Relaxed surfaces of ScPdSn (Pnma)

Miller indices refer to the conventional cell with roughly a = 6.8 Å, b = 4.5 Å, c = 7.7 Å. A slab's termination, or an adsorbate's site, needn't be the most stable one. Unless it was free, the lattice is the bulk crystal's, which may come from another functional.

A (101) slab (8 Pd, 8 Sc and 8 Sn atoms), relaxed in RPBE:
24
Lattice="4.6261 0 0 0 10.4279 0 0 0 23.1745" pbc="T T F"
Sn 3.47 2.671 7.406
Sc 1.157 4.609 7.729
Sc 3.47 9.893 7.809
Sn 3.47 6.654 7.92
Pd 1.157 7.96 7.859
Pd 1.157 1.625 8.34
Pd 3.47 4.602 9.774
Sn 1.157 9.822 9.811
Sc 3.47 1.404 10.438
Sc 1.157 6.606 10.369
Pd 3.47 8.552 10.422
Sn 1.157 3.479 10.593
Sn 3.47 6.949 12.582
Sc 1.157 9.024 12.736
Pd 1.157 1.876 12.752
Sc 3.47 3.822 12.805
Sn 3.47 0.606 13.363
Pd 1.157 5.825 13.401
Pd 3.47 8.803 14.835
Pd 3.47 2.468 15.316
Sn 1.157 3.774 15.254
Sc 1.157 0.535 15.365
Sc 3.47 5.819 15.445
Sn 1.157 7.757 15.768

A (101) slab with H added as an adsorbate (1 H, 16 Pd, 16 Sc and 16 Sn atoms), relaxed in RPBE with the first 24 atoms held:
49
Lattice="9.2522 0 0 0 10.4279 0 0 0 23.1745" pbc="T T F"
Sn 3.47 2.671 6.156
Sn 8.096 2.671 6.156
Sc 1.157 4.609 6.479
Sc 5.783 4.609 6.479
Pd 1.157 7.96 6.609
Pd 5.783 7.96 6.609
Sc 3.47 9.893 6.559
Sc 8.096 9.893 6.559
Sn 3.47 6.654 6.67
Sn 8.096 6.654 6.67
Pd 1.157 1.625 7.09
Pd 5.783 1.625 7.09
Pd 3.47 4.602 8.524
Pd 8.096 4.602 8.524
Sn 1.157 9.822 8.561
Sn 5.783 9.822 8.561
Sc 1.157 6.606 9.119
Sc 5.783 6.606 9.119
Sc 3.47 1.404 9.188
Sc 8.096 1.404 9.188
Pd 3.47 8.552 9.172
Pd 8.096 8.552 9.172
Sn 1.157 3.479 9.343
Sn 5.783 3.479 9.343
Sn 3.47 6.918 11.303
Sn 8.096 6.965 11.334
Sc 3.47 3.816 11.53
Sc 1.159 9.037 11.506
Sc 5.78 9.037 11.506
Pd 1.158 1.907 11.559
Pd 5.781 1.907 11.559
Sc 8.096 3.827 11.554
Sn 3.47 0.585 12.023
Sn 8.096 0.594 12.15
Pd 1.149 5.838 12.145
Pd 5.79 5.838 12.145
Pd 3.47 8.751 13.512
Pd 8.096 8.798 13.608
Sn 1.155 3.762 13.955
Sn 5.784 3.762 13.955
Pd 8.096 2.457 14.068
Sc 1.3 0.541 14.178
Sc 5.639 0.541 14.178
Pd 3.47 2.434 14.187
Sc 3.47 5.749 14.175
Sc 8.096 5.806 14.201
Sn 1.163 7.739 14.497
Sn 5.776 7.739 14.497
H 3.47 0.968 15.103

A (101) slab with H added as an adsorbate (1 H, 16 Pd, 16 Sc and 16 Sn atoms), relaxed in RPBE with the first 24 atoms held:
49
Lattice="9.2522 0 0 0 10.4279 0 0 0 23.1745" pbc="T T F"
Sn 3.47 2.671 6.156
Sn 8.096 2.671 6.156
Sc 1.157 4.609 6.479
Sc 5.783 4.609 6.479
Pd 1.157 7.96 6.609
Pd 5.783 7.96 6.609
Sc 3.47 9.893 6.559
Sc 8.096 9.893 6.559
Sn 3.47 6.654 6.67
Sn 8.096 6.654 6.67
Pd 1.157 1.625 7.09
Pd 5.783 1.625 7.09
Pd 3.47 4.602 8.524
Pd 8.096 4.602 8.524
Sn 1.157 9.822 8.561
Sn 5.783 9.822 8.561
Sc 1.157 6.606 9.119
Sc 5.783 6.606 9.119
Sc 3.47 1.404 9.188
Sc 8.096 1.404 9.188
Pd 3.47 8.552 9.172
Pd 8.096 8.552 9.172
Sn 1.157 3.479 9.343
Sn 5.783 3.479 9.343
Sn 3.466 6.911 11.297
Sn 8.101 6.979 11.338
Pd 1.149 1.884 11.528
Sc 3.469 3.813 11.537
Sc 8.098 3.834 11.546
Sc 1.181 9.043 11.508
Sc 5.76 9.041 11.504
Pd 5.789 1.918 11.557
Sn 3.475 0.627 12.074
Sn 8.092 0.587 12.145
Pd 5.794 5.854 12.136
Pd 1.149 5.849 12.175
Pd 3.471 8.76 13.5
Pd 8.091 8.794 13.614
Sn 1.176 3.736 13.934
Sn 5.77 3.779 13.936
Pd 8.087 2.486 14.047
Sc 5.69 0.546 14.201
Sc 1.249 0.551 14.172
Sc 3.448 5.772 14.181
Sc 8.125 5.81 14.193
Pd 3.468 2.409 14.259
Sn 5.774 7.724 14.49
Sn 1.166 7.77 14.522
H 3.848 1.055 15.252

A (101) slab with S added as an adsorbate (16 Pd, 1 S, 16 Sc and 16 Sn atoms), relaxed in RPBE with the first 24 atoms held:
49
Lattice="9.2522 0 0 0 10.4279 0 0 0 23.1745" pbc="T T F"
Sn 3.47 2.671 6.156
Sn 8.096 2.671 6.156
Sc 1.157 4.609 6.479
Sc 5.783 4.609 6.479
Pd 1.157 7.96 6.609
Pd 5.783 7.96 6.609
Sc 3.47 9.893 6.559
Sc 8.096 9.893 6.559
Sn 3.47 6.654 6.67
Sn 8.096 6.654 6.67
Pd 1.157 1.625 7.09
Pd 5.783 1.625 7.09
Pd 3.47 4.602 8.524
Pd 8.096 4.602 8.524
Sn 1.157 9.822 8.561
Sn 5.783 9.822 8.561
Sc 1.157 6.606 9.119
Sc 5.783 6.606 9.119
Sc 3.47 1.404 9.188
Sc 8.096 1.404 9.188
Pd 3.47 8.552 9.172
Pd 8.096 8.552 9.172
Sn 1.157 3.479 9.343
Sn 5.783 3.479 9.343
Sn 8.096 6.94 11.325
Sn 3.47 7.001 11.372
Sc 3.47 3.834 11.519
Sc 8.096 3.788 11.545
Sc 1.125 9.051 11.487
Sc 5.814 9.051 11.487
Pd 1.162 1.908 11.57
Pd 5.777 1.908 11.57
Sn 3.47 0.549 11.982
Pd 1.159 5.766 12.054
Pd 5.78 5.766 12.054
Sn 8.096 0.595 12.167
Pd 3.47 8.801 13.6
Pd 8.096 8.766 13.587
Sn 1.143 3.759 13.953
Sn 5.796 3.759 13.953
Pd 3.47 2.515 14.073
Pd 8.096 2.458 14.084
Sc 1.298 0.481 14.237
Sc 5.641 0.481 14.237
Sc 3.47 5.708 14.163
Sc 8.096 5.739 14.177
Sn 1.149 7.639 14.412
Sn 5.79 7.639 14.412
S 3.47 0.413 15.501

A (101) slab (16 Pd, 16 Sc and 16 Sn atoms), relaxed in RPBE with the first 24 atoms held:
48
Lattice="9.2522 0 0 0 10.4279 0 0 0 23.1745" pbc="T T F"
Sn 3.47 2.671 6.156
Sn 8.096 2.671 6.156
Sc 1.157 4.609 6.479
Sc 5.783 4.609 6.479
Pd 1.157 7.96 6.609
Pd 5.783 7.96 6.609
Sc 3.47 9.893 6.559
Sc 8.096 9.893 6.559
Sn 3.47 6.654 6.67
Sn 8.096 6.654 6.67
Pd 1.157 1.625 7.09
Pd 5.783 1.625 7.09
Pd 3.47 4.602 8.524
Pd 8.096 4.602 8.524
Sn 1.157 9.822 8.561
Sn 5.783 9.822 8.561
Sc 1.157 6.606 9.119
Sc 5.783 6.606 9.119
Sc 3.47 1.404 9.188
Sc 8.096 1.404 9.188
Pd 3.47 8.552 9.172
Pd 8.096 8.552 9.172
Sn 1.157 3.479 9.343
Sn 5.783 3.479 9.343
Sn 3.47 6.948 11.329
Sn 8.096 6.949 11.33
Pd 1.156 1.922 11.545
Pd 5.783 1.922 11.545
Sc 1.156 9.026 11.487
Sc 5.783 9.026 11.487
Sc 3.47 3.831 11.56
Sc 8.096 3.832 11.56
Sn 3.47 0.603 12.095
Sn 8.096 0.602 12.097
Pd 1.156 5.83 12.158
Pd 5.783 5.83 12.158
Pd 3.47 8.808 13.573
Pd 8.096 8.807 13.58
Pd 3.47 2.463 14.045
Pd 8.096 2.462 14.047
Sn 1.156 3.79 14.038
Sn 5.783 3.79 14.038
Sc 1.157 0.54 14.113
Sc 5.783 0.54 14.113
Sc 3.47 5.819 14.207
Sc 8.096 5.82 14.208
Sn 1.158 7.761 14.514
Sn 5.781 7.761 14.514
